Relaxed surfaces of Zr3Zn3N (Fd-3m)

Miller indices refer to the conventional cell with roughly a = 12.1 Å. A slab's termination, or an adsorbate's site, needn't be the most stable one. Unless it was free, the lattice is the bulk crystal's, which may come from another functional.

A (111) slab with Zn4Zr3 beyond the crystal's formula (7 N, 25 Zn and 24 Zr atoms), relaxed in r2SCAN:
56
Lattice="8.5429 0 0 -4.2714 7.3984 0 0 0 28.9505" pbc="T T F"
Zn 4.28 0.04 7.808
Zn 6.377 3.672 7.808
Zn 6.405 1.235 8.329
Zr 0.554 2.796 8.82
Zr 3.731 2.778 8.823
Zr 2.127 5.521 8.82
Zn 2.051 0.341 8.958
Zn -0.759 5.37 8.96
Zn 5.002 5.451 8.958
Zr 8.003 0.311 10.523
Zr 4.84 0.321 10.593
Zr 6.413 3.047 10.593
N 0.027 2.48 10.964
N 4.247 2.48 10.997
N 2.137 6.135 10.964
Zn -2.123 6.158 11.012
Zr 2.127 1.864 11.42
Zr 0.548 4.616 11.425
Zr 3.721 4.624 11.42
Zn -3.516 6.962 13.038
Zr -0.553 2.154 13.15
Zn -2.141 4.578 13.05
Zr 2.129 6.8 13.15
Zn -0.764 6.963 13.05
Zr 4.808 2.156 13.176
Zn 2.136 3.699 13.667
Zn 2.136 1.233 14.475
N 6.407 1.233 14.475
Zn 0 4.932 14.475
Zn 4.271 4.932 14.475
Zn -2.136 6.166 15.283
Zr 4.825 0.312 15.801
Zr 8.006 0.31 15.774
Zr 6.413 3.064 15.801
Zn 0.764 2.901 15.9
Zn 3.516 2.902 15.913
Zn 2.141 5.286 15.9
Zr 2.144 0.602 17.531
Zr -0.548 5.248 17.525
Zr 4.822 5.24 17.531
Zn 2.123 3.706 17.939
N -2.137 3.73 17.987
N -4.247 7.384 17.953
N -0.027 7.384 17.987
Zr -0.568 2.145 18.357
Zr 4.811 2.155 18.428
Zr 2.13 6.818 18.357
Zn 2.22 2.125 19.992
Zn 3.541 4.413 19.992
Zn 0.759 4.494 19.991
Zr -2.127 4.344 20.13
Zr -3.731 7.086 20.127
Zr -0.554 7.069 20.13
Zn 6.41 1.232 20.621
Zn -0.009 2.426 21.142
Zn 2.166 6.193 21.142

A (111) slab with NZn5 beyond the crystal's formula (9 N, 29 Zn and 24 Zr atoms), relaxed in r2SCAN:
62
Lattice="8.5429 0 0 -4.2714 7.3984 0 0 0 30.5598" pbc="T T F"
Zn -2.136 6.165 7.872
Zn 4.313 0.024 8.56
Zn 8.501 0.024 8.56
N 2.136 3.699 8.602
Zn 6.407 3.651 8.56
Zn 6.407 1.233 9.075
Zr 0.562 2.791 9.533
Zr 3.709 2.791 9.533
Zr 2.136 5.516 9.533
Zn 2.136 0.412 9.837
Zn -0.711 5.343 9.837
Zn 4.983 5.343 9.837
Zr 4.811 0.311 11.389
Zr 8.004 0.311 11.389
Zr 6.407 3.077 11.389
N 0.009 2.471 11.756
N 4.263 2.471 11.756
Zn -2.136 6.165 11.816
N 2.136 6.155 11.756
Zr 2.136 1.876 12.214
Zr 0.557 4.611 12.214
Zr 3.715 4.611 12.214
Zn -2.136 4.576 13.856
Zn -3.512 6.96 13.856
Zn -0.759 6.96 13.856
Zr -0.549 2.149 13.958
Zr 4.82 2.149 13.958
Zr 2.136 6.799 13.958
Zn 2.136 3.699 14.462
Zn 2.136 1.233 15.28
N 6.407 1.233 15.28
Zn 0 4.932 15.28
Zn 4.271 4.932 15.28
Zn -2.136 6.165 16.097
Zr 4.82 0.317 16.602
Zr 7.994 0.317 16.602
Zr 6.407 3.065 16.602
Zn 0.759 2.905 16.704
Zn 3.512 2.905 16.704
Zn 2.136 5.288 16.704
Zr 2.136 0.59 18.346
Zr -0.557 5.254 18.346
Zr 4.828 5.254 18.346
Zn 2.136 3.699 18.744
N -2.136 3.709 18.804
N -4.263 7.393 18.804
N -0.009 7.393 18.804
Zr -0.539 2.155 19.171
Zr 4.811 2.155 19.171
Zr 2.136 6.788 19.171
Zn 2.136 2.054 20.723
Zn 0.711 4.522 20.723
Zn 3.56 4.522 20.723
Zr -2.136 4.348 21.026
Zr -3.709 7.074 21.026
Zr -0.562 7.074 21.026
Zn 6.407 1.233 21.485
Zn -0.042 2.442 22
Zn 4.313 2.442 22
N -2.136 6.165 21.958
Zn 2.136 6.214 22
Zn 2.136 3.699 22.688

A (111) slab (16 N, 48 Zn and 48 Zr atoms), relaxed in r2SCAN:
112
Lattice="8.5429 0 0 0 14.7967 0 0 0 28.9505" pbc="T T F"
Zn 2.136 3.657 7.842
N 6.407 3.729 7.787
Zn 0.08 14.747 7.812
Zn 4.191 14.747 7.812
Zn 2.136 1.213 8.269
Zn 6.407 8.691 8.402
Zr 4.841 2.78 8.721
Zr 7.974 2.78 8.721
Zr 6.407 5.496 8.771
Zr 2.136 12.91 8.826
Zr 0.564 10.213 8.869
Zr 3.707 10.213 8.869
Zn 6.407 0.302 8.966
Zn 0.782 5.484 8.977
Zn 3.49 5.484 8.977
Zn 2.136 7.732 9.038
Zn 5.089 12.7 8.97
Zn 7.725 12.7 8.97
Zr 4.833 7.747 10.526
Zr 7.981 7.747 10.526
Zr 0.55 0.293 10.606
Zr 3.721 0.293 10.606
Zr 2.136 3.048 10.567
Zr 6.407 10.465 10.555
N 4.285 2.478 10.938
N 8.53 2.478 10.938
N 6.407 6.167 10.956
N 0.029 9.883 11.001
N 4.243 9.883 11.001
N 2.136 13.531 11.001
Zn 6.407 13.577 11.038
Zn 2.136 6.147 11.06
Zr 4.813 4.629 11.344
Zr 8.002 4.629 11.344
Zr 6.407 1.868 11.357
Zr 2.136 9.257 11.44
Zr 0.54 12.016 11.454
Zr 3.731 12.016 11.454
Zn 2.136 4.557 13.044
Zr 0.539 2.141 13.148
Zr 3.732 2.141 13.148
Zr 6.407 6.81 13.138
Zn 0.754 6.968 13.051
Zn 3.517 6.968 13.051
Zn 6.407 11.981 13.073
Zn 5.029 14.358 13.067
Zn 7.786 14.358 13.067
Zr 4.816 9.56 13.164
Zr 7.999 9.56 13.164
Zr 2.136 14.182 13.189
Zn 6.407 3.699 13.62
Zn 2.136 11.103 13.696
Zn 4.283 4.927 14.442
Zn 8.531 4.927 14.442
N 2.136 1.233 14.475
Zn 6.407 1.233 14.475
Zn 2.136 8.631 14.475
N 6.407 8.631 14.475
Zn 4.283 12.335 14.508
Zn 8.531 12.335 14.508
Zn 2.136 6.16 15.254
Zn 6.407 13.564 15.331
Zr 0.539 0.325 15.802
Zr 3.732 0.325 15.802
Zr 2.136 3.081 15.762
Zr 4.816 7.703 15.787
Zr 7.999 7.703 15.787
Zr 6.407 10.453 15.813
Zn 5.029 2.905 15.883
Zn 7.786 2.905 15.883
Zn 6.407 5.282 15.877
Zn 0.754 10.295 15.9
Zn 3.517 10.295 15.9
Zn 2.136 12.706 15.907
Zr 0.54 5.246 17.497
Zr 3.731 5.246 17.497
Zr 2.136 8.006 17.511
Zr 6.407 0.599 17.594
Zr 4.813 12.633 17.607
Zr 8.002 12.633 17.607
N 2.136 3.732 17.95
Zn 6.407 3.686 17.912
N 0.029 7.38 17.949
N 4.243 7.38 17.949
Zn 2.136 11.116 17.89
N 6.407 11.096 17.994
N 4.285 14.785 18.012
N 8.53 14.785 18.012
Zr 0.55 2.173 18.344
Zr 3.721 2.173 18.344
Zr 6.407 6.798 18.395
Zr 4.833 9.516 18.424
Zr 7.981 9.516 18.424
Zr 2.136 14.215 18.383
Zn 2.136 9.531 19.913
Zn 6.407 2.164 19.984
Zn 5.089 4.563 19.98
Zn 7.725 4.563 19.98
Zn 0.782 11.779 19.974
Zn 3.49 11.779 19.974
Zr 2.136 4.353 20.124
Zr 0.564 7.05 20.081
Zr 3.707 7.05 20.081
Zr 6.407 11.767 20.179
Zr 4.841 14.483 20.23
Zr 7.974 14.483 20.23
Zn 6.407 8.571 20.548
Zn 2.136 1.253 20.681
Zn 0.08 2.516 21.138
Zn 4.191 2.516 21.138
Zn 2.136 13.606 21.108
N 6.407 13.534 21.164
